Relaxed structures: R32 Ni3Se2(10-11) on P42/m PdS(001)

5 cells of Ni3Se2(10-11) on 2 of PdS(001), with [2-31-1] along [110]; the film is strained by −2.1% and −3.2% in the plane and +2.8% along its normal. The learned potential PET-MAD placed the film on the substrate, for up to three pairs of terminations. DFT then relaxed up to 6 Å on each side of the interface, with the rest of the substrate held and the rest of the film rigid, and the same atoms of each slab alone.

The interface (45 Ni, 56 Pd, 56 S and 30 Se atoms), relaxed in r2SCAN+rVV10:
187
Lattice="6.4478 6.4478 0 -6.4478 6.4478 0 0 0 48" pbc="T T F"
Pd -2.421 5.807 6.571
Pd 3.247 3.256 6.93
Pd -3.042 3.174 6.986
S -0.838 4.191 6.993
S 2.305 5.372 7.16
S -4.455 5.189 7.288
Pd 0.211 6.353 7.322
S 4.331 7.507 7.26
Pd -0.005 0.051 7.389
S -1.878 7.766 7.441
S 1.319 1.99 7.547
S -1.2 10.928 7.545
S 1.331 8.425 7.552
Pd 0.001 3.245 8.986
Pd 3.51 4.945 9.13
Pd 0.03 9.654 9.069
Pd -3.1 4.891 9.166
Pd 3.013 7.947 9.162
Pd -3.446 8.016 9.186
S 1.186 2.03 10.611
S -1.254 4.435 10.559
S 1.229 8.422 10.636
S -1.199 10.885 10.629
Pd -0.014 6.425 10.769
Pd -6.44 6.451 10.793
S 1.987 5.209 10.907
S -1.981 7.683 10.946
S 4.48 7.674 10.943
S -4.461 5.212 10.954
Pd -1.661 3.022 12.433
Pd 1.661 3.426 12.433
Pd -3.224 6.448 12.433
Pd 3.224 6.448 12.433
Pd -1.661 9.47 12.433
Pd 1.661 9.874 12.433
S -4.464 5.201 13.948
S 1.984 5.201 13.948
S -1.984 7.695 13.948
S 4.464 7.695 13.948
Pd 0 0 14.087
Pd 0 6.448 14.087
S 1.247 1.984 14.226
S -1.247 4.464 14.226
S 1.247 8.431 14.226
S -1.247 10.912 14.226
Pd 0 3.224 15.741
Pd -3.022 4.787 15.741
Pd 3.426 4.787 15.741
Pd -3.426 8.108 15.741
Pd 3.022 8.108 15.741
Pd 0 9.672 15.741
S 1.247 1.984 17.256
S -1.247 4.464 17.256
S 1.247 8.431 17.256
S -1.247 10.912 17.256
Pd 0 0 17.395
Pd 0 6.448 17.395
S -4.464 5.201 17.533
S 1.984 5.201 17.533
S -1.984 7.695 17.533
S 4.464 7.695 17.533
Pd -1.661 3.022 19.048
Pd 1.661 3.426 19.048
Pd -3.224 6.448 19.048
Pd 3.224 6.448 19.048
Pd -1.661 9.47 19.048
Pd 1.661 9.874 19.048
S -4.464 5.201 20.563
S 1.984 5.201 20.563
S -1.984 7.695 20.563
S 4.464 7.695 20.563
Pd 0 0 20.702
Pd 0 6.448 20.702
S 1.247 1.984 20.841
S -1.247 4.464 20.841
S 1.247 8.431 20.841
S -1.247 10.912 20.841
Pd 0 3.224 22.356
Pd -3.022 4.787 22.356
Pd 3.426 4.787 22.356
Pd -3.426 8.108 22.356
Pd 3.022 8.108 22.356
Pd 0 9.672 22.356
S 1.248 1.988 23.869
S -1.238 4.477 23.881
S 1.255 8.448 23.868
S -1.249 10.911 23.878
Pd -0.008 0.013 24.023
Pd 0.001 6.462 24.019
S -4.465 5.226 24.129
S 1.978 5.205 24.143
S -1.991 7.693 24.15
S 4.45 7.712 24.162
Pd 1.665 9.917 25.639
Pd -1.636 3.048 25.696
Pd 1.629 3.457 25.659
Pd -3.228 6.45 25.656
Pd 3.175 6.459 25.675
Pd -1.688 9.472 25.669
S 1.963 5.199 27.218
Pd 6.326 6.436 27.222
S -2.016 7.679 27.229
S 4.369 7.726 27.166
S -4.504 5.271 27.267
Pd -0.015 6.453 27.277
S 1.11 1.991 27.395
S 1.169 8.51 27.421
S -1.352 10.911 27.431
S -1.232 4.476 27.548
Ni 0.511 10.315 28.335
Pd -3.844 7.336 28.809
Pd 2.957 8.628 28.868
Pd 0.241 3.416 29.012
Se -1.581 1.621 30.415
Se 2.429 2.984 30.389
Se -3.028 5.518 30.411
Se 0.826 6.78 30.384
Se -0.444 10.562 30.448
Ni -0.783 5.137 30.548
Ni 0.673 1.416 30.612
Ni 3.096 6.572 30.575
Ni 1.835 10.276 30.578
Ni -2.361 3.493 31.525
Ni 1.484 4.823 31.496
Ni 5.406 6.098 31.514
Ni -3.591 7.443 31.56
Ni 0.202 8.685 31.57
Ni 3.073 3.214 32.637
Se 3.472 5.482 32.645
Ni -2.09 5.769 32.626
Ni 1.749 7.055 32.642
Ni 0.5 10.923 32.649
Ni -0.779 1.897 32.661
Se -0.396 4.173 32.7
Se -5.542 6.743 32.687
Se -1.696 8.061 32.726
Se 2.186 9.323 32.73
Se 2.033 2.954 34.739
Se -3.128 5.528 34.735
Se 0.743 6.813 34.738
Se 4.613 8.105 34.737
Se -0.549 10.694 34.735
Ni 0.449 1.277 34.801
Ni -0.848 5.141 34.794
Ni 3.023 6.431 34.783
Ni -2.135 9.018 34.809
Ni 1.734 10.305 34.813
Ni -2.456 3.573 35.863
Ni 1.413 4.862 35.863
Ni 5.281 6.152 35.863
Ni -3.746 7.441 35.863
Ni 0.123 8.731 35.863
Ni -0.871 1.939 36.931
Ni 2.997 3.228 36.931
Ni -2.161 5.807 36.931
Ni 1.708 7.097 36.931
Ni 0.418 10.966 36.931
Se -0.478 4.208 36.985
Se 3.39 5.497 36.985
Se -5.636 6.787 36.985
Se -1.768 8.077 36.985
Se 2.101 9.366 36.985
Se 1.942 3.013 39.021
Se -3.216 5.592 39.021
Se 0.652 6.881 39.021
Se 4.521 8.171 39.021
Se -0.637 10.75 39.021
Ni 0.404 1.274 39.068
Ni -0.886 5.143 39.068
Ni 2.983 6.433 39.068
Ni -2.175 9.012 39.068
Ni 1.694 10.301 39.068
Ni -2.545 3.658 40.185
Ni 1.324 4.947 40.185
Ni 5.193 6.237 40.185
Ni -3.834 7.526 40.185
Ni 0.034 8.816 40.185
Ni -0.845 2.122 41.037
Ni 3.023 3.411 41.037
Ni -2.135 5.99 41.037
Ni 1.734 7.28 41.037
Ni 0.444 11.149 41.037
Se -0.592 4.35 41.404
Se 3.276 5.64 41.404
Se -5.751 6.929 41.404
Se -1.882 8.219 41.404
Se 1.987 9.509 41.404

The strained slab of R32 Ni3Se2(10-11) alone (45 Ni and 30 Se atoms), relaxed in r2SCAN+rVV10:
75
Lattice="6.4478 6.4478 0 -6.4478 6.4478 0 0 0 25.6" pbc="T T F"
Se -1.631 1.643 7.29
Se 2.238 2.932 7.29
Se -2.92 5.511 7.289
Se 0.948 6.801 7.289
Se -0.341 10.669 7.289
Ni 0.608 1.37 7.604
Ni -0.681 5.239 7.604
Ni 3.187 6.528 7.604
Ni -1.971 9.107 7.604
Ni 1.897 10.397 7.604
Ni -2.307 3.539 8.48
Ni 1.562 4.828 8.481
Ni 5.431 6.118 8.481
Ni -3.596 7.407 8.48
Ni 0.272 8.697 8.48
Ni -0.79 1.902 9.584
Ni 3.079 3.191 9.584
Ni -2.079 5.771 9.585
Ni 1.79 7.06 9.584
Ni 0.5 10.929 9.585
Se -0.355 4.171 9.657
Se 3.514 5.461 9.657
Se -5.513 6.75 9.657
Se -1.644 8.04 9.657
Se 2.225 9.329 9.657
Ni 0.46 1.286 11.738
Se 2.051 2.959 11.68
Ni -0.829 5.154 11.738
Se -3.107 5.538 11.68
Ni 3.039 6.444 11.738
Se 0.762 6.827 11.68
Se 4.63 8.117 11.68
Ni -2.119 9.023 11.738
Ni 1.75 10.312 11.738
Se -0.528 10.696 11.68
Ni -2.437 3.581 12.805
Ni 1.432 4.87 12.805
Ni 5.301 6.16 12.805
Ni -3.727 7.449 12.805
Ni 0.142 8.739 12.805
Ni -0.852 1.946 13.873
Ni 3.017 3.236 13.873
Se -0.459 4.216 13.927
Se 3.41 5.505 13.927
Ni -2.142 5.815 13.873
Se -5.617 6.795 13.927
Ni 1.727 7.105 13.873
Se -1.749 8.085 13.927
Se 2.12 9.374 13.927
Ni 0.438 10.973 13.873
Ni 0.423 1.282 16.01
Se 1.961 3.021 15.963
Ni -0.866 5.151 16.01
Se -3.197 5.6 15.963
Ni 3.002 6.441 16.01
Se 0.672 6.889 15.963
Se 4.54 8.179 15.963
Ni -2.156 9.02 16.01
Ni 1.713 10.309 16.01
Se -0.618 10.758 15.963
Ni -2.526 3.666 17.127
Ni 1.343 4.955 17.127
Ni 5.212 6.245 17.127
Ni -3.815 7.534 17.127
Ni 0.054 8.824 17.127
Ni -0.826 2.13 17.979
Ni 3.043 3.419 17.979
Ni -2.116 5.998 17.979
Ni 1.753 7.288 17.979
Ni 0.463 11.156 17.979
Se -0.573 4.358 18.346
Se 3.296 5.648 18.346
Se -5.731 6.937 18.346
Se -1.863 8.227 18.346
Se 2.006 9.517 18.346
